Relaxed structures: CaCu4In8

One point defect at a time was put into CaCu4In8: Cu vacancy; Ca-on-In antisite (10-fold site); Cu-on-In antisite (10-fold site). The perfect cell has 26 atoms. Its lattice was held, and the atoms relaxed.

CaCu4In8 (C2/m), relaxed in r2SCAN:
{"group": "C2/m", "cell": {"a": 11.146, "b": 9.584, "c": 5.69, "beta": 120.7}, "sites": [["Ca", "2a", 0, 0, 0], ["Cu", "4e", 0.25, 0.25, 0], ["Cu", "4f", 0.25, 0.25, 0.5], ["In", "4g", 0, 0.3376, 0], ["In", "4h", 0, 0.2201, 0.5], ["In", "4i", 0.1635, 0.5, 0.6637], ["In", "4i", 0.2189, 0, 0.7187]]}

CaCu4In8 (C2/m), relaxed in PBEsol:
{"group": "C2/m", "cell": {"a": 11.074, "b": 9.542, "c": 5.619, "beta": 120.49}, "sites": [["Ca", "2a", 0, 0, 0], ["Cu", "4e", 0.25, 0.25, 0], ["Cu", "4f", 0.25, 0.25, 0.5], ["In", "4g", 0, 0.338, 0], ["In", "4h", 0, 0.2188, 0.5], ["In", "4i", 0.1631, 0.5, 0.6628], ["In", "4i", 0.2177, 0, 0.7179]]}

A neutral Cu vacancy in CaCu4In8 (C2/m), 26-atom cell, relaxed in r2SCAN:
25
Lattice="-4.792 4.792 2.8449 4.792 4.792 2.8449 -4.792 4.792 -8.5346" pbc="T T T"
In -2.641 4.895 -5.755
In -4.721 6.964 -5.736
In -3.215 9.579 -5.672
Cu -2.396 2.396 -4.267
Cu -7.105 7.154 -4.208
Cu -2.449 7.117 -4.081
Ca -4.792 4.792 -2.845
In -1.545 4.779 -2.845
In 0.035 7.532 -2.842
In -4.797 8.019 -2.812
In -2.09 9.619 -2.847
In -4.782 11.157 -2.807
Cu -2.396 7.188 -1.422
Ca 0 0 0
In -0.01 3.219 -0.038
In -2.702 4.757 0.002
In 0.005 6.357 -0.033
In -4.827 6.844 -0.003
In -3.246 9.596 0
Cu -2.343 7.258 1.237
Cu -2.396 2.396 1.422
Cu 2.313 7.222 1.363
In -1.577 4.797 2.827
In -0.071 7.412 2.892
In -2.151 9.481 2.91

A neutral Cu vacancy in CaCu4In8 (C2/m), 26-atom cell, relaxed in PBEsol:
25
Lattice="-4.7709 4.7709 2.8096 4.7709 4.7709 2.8096 -4.7709 4.7709 -8.4289" pbc="T T T"
In -2.644 4.873 -5.678
In -4.702 6.924 -5.668
In -3.202 9.527 -5.602
Cu -2.385 2.385 -4.214
Cu -7.088 7.142 -4.172
Cu -2.43 7.098 -4.041
Ca -4.771 4.771 -2.81
In -1.535 4.758 -2.809
In 0.033 7.511 -2.803
In -4.777 7.989 -2.783
In -2.072 9.581 -2.807
In -4.773 11.108 -2.775
Cu -2.385 7.156 -1.405
Ca 0 0 0
In 0.002 3.205 -0.034
In -2.699 4.732 -0.003
In 0.006 6.323 -0.026
In -4.804 6.801 -0.007
In -3.235 9.555 -0.001
Cu -2.341 7.215 1.231
Cu -2.385 2.385 1.405
Cu 2.317 7.171 1.362
In -1.569 4.786 2.792
In -0.069 7.388 2.859
In -2.127 9.44 2.869

A neutral Ca-on-In antisite (10-fold site) in CaCu4In8 (C2/m), 26-atom cell, relaxed in r2SCAN:
26
Lattice="-4.792 4.792 2.8449 4.792 4.792 2.8449 -4.792 4.792 -8.5346" pbc="T T T"
Ca -4.766 4.821 -8.437
Cu -2.394 7.145 -7.002
In -2.639 4.792 -5.69
In -4.813 6.902 -5.669
In -3.19 9.57 -5.648
Cu -2.513 7.102 -4.114
In -0.021 7.474 -2.866
In -4.783 11.141 -2.86
In -1.582 4.813 -2.778
In -4.783 8.027 -2.83
In -2.088 9.584 -2.845
Cu -2.513 12.066 -1.576
Cu -7.186 7.231 -1.532
Cu -2.344 7.198 -1.377
Cu -2.321 2.464 -1.29
Ca 0.026 9.555 -0.097
In 0.036 3.272 0.034
In -2.89 4.792 0
In 0.036 6.312 -0.034
In -4.82 7.016 0.018
In -3.19 9.598 -0.042
Cu -2.321 7.12 1.29
Cu -2.344 2.386 1.377
In -1.582 4.771 2.778
In -0.028 7.36 2.827
Ca -2.073 9.584 2.845

A neutral Ca-on-In antisite (10-fold site) in CaCu4In8 (C2/m), 26-atom cell, relaxed in PBEsol:
26
Lattice="-4.7709 4.7709 2.8096 4.7709 4.7709 2.8096 -4.7709 4.7709 -8.4289" pbc="T T T"
Ca -4.74 4.798 -8.341
Cu -2.397 7.094 -6.963
In -2.639 4.771 -5.619
In -4.791 6.849 -5.605
In -3.183 9.522 -5.588
Cu -2.481 7.093 -4.098
Ca -4.74 4.744 -2.897
In -1.561 4.808 -2.754
In -0.02 7.463 -2.824
In -4.761 7.991 -2.802
In -2.076 9.542 -2.81
In -4.761 11.093 -2.818
Cu -7.168 7.218 -1.466
Cu -2.481 11.99 -1.521
Cu -2.336 2.468 -1.325
Cu -2.33 7.175 -1.341
In 0.034 3.257 0.022
In -2.869 4.771 0
In 0.034 6.285 -0.022
In -4.797 6.964 0.008
In -3.183 9.562 -0.031
Cu -2.33 2.367 1.341
Cu -2.336 7.074 1.325
In -1.561 4.734 2.754
In -0.026 7.349 2.801
Ca -2.063 9.542 2.81

A neutral Cu-on-In antisite (10-fold site) in CaCu4In8 (C2/m), 26-atom cell, relaxed in r2SCAN:
26
Lattice="-4.792 4.792 2.8449 4.792 4.792 2.8449 -4.792 4.792 -8.5346" pbc="T T T"
In -2.708 4.792 -5.69
In -4.822 6.965 -5.707
Ca -0.011 9.584 -5.627
Cu -2.413 7.199 -4.278
In -1.509 4.713 -2.882
In -4.802 11.162 -2.917
In -0.03 7.41 -2.827
In -4.802 8.006 -2.773
In -2.159 9.584 -2.845
Cu -2.346 2.362 -1.376
Cu -2.449 7.182 -1.384
Cu -2.413 11.969 -1.412
In 0.161 3.233 -0.077
Ca -0.011 9.584 -0.063
In -2.508 4.792 0
In -4.919 6.568 -0.002
In 0.161 6.351 0.077
In -3.229 9.512 0.138
Cu 2.414 2.501 1.441
Cu -2.346 7.222 1.376
Cu -2.378 11.875 1.404
In 1.563 4.864 2.707
In -0.127 7.808 2.847
Cu -2.279 9.584 2.845
In -1.509 4.871 2.882
Cu 2.343 7.194 4.229

A neutral Cu-on-In antisite (10-fold site) in CaCu4In8 (C2/m), 26-atom cell, relaxed in PBEsol:
26
Lattice="-4.7709 4.7709 2.8096 4.7709 4.7709 2.8096 -4.7709 4.7709 -8.4289" pbc="T T T"
In -2.715 4.771 -5.619
In -4.801 6.931 -5.639
Ca -0.006 9.538 -5.557
Cu -2.406 7.162 -4.218
In -1.495 4.687 -2.85
In -4.781 11.107 -2.88
In -0.03 7.382 -2.79
In -2.131 9.542 -2.81
In -4.781 7.977 -2.739
Cu -2.339 2.354 -1.364
Cu -2.44 7.145 -1.373
Cu -2.406 11.921 -1.401
In 0.154 3.217 -0.079
Ca -0.006 9.546 -0.062
In -2.499 4.771 0
In -4.897 6.521 -0.001
In 0.154 6.325 0.079
In -3.209 9.468 0.128
Cu 2.404 2.49 1.424
Cu -2.339 7.187 1.364
Cu -2.367 11.822 1.386
In 1.562 4.844 2.682
In -0.126 7.791 2.811
Cu -2.273 9.542 2.81
In -1.495 4.855 2.85
Cu 2.331 7.167 4.182
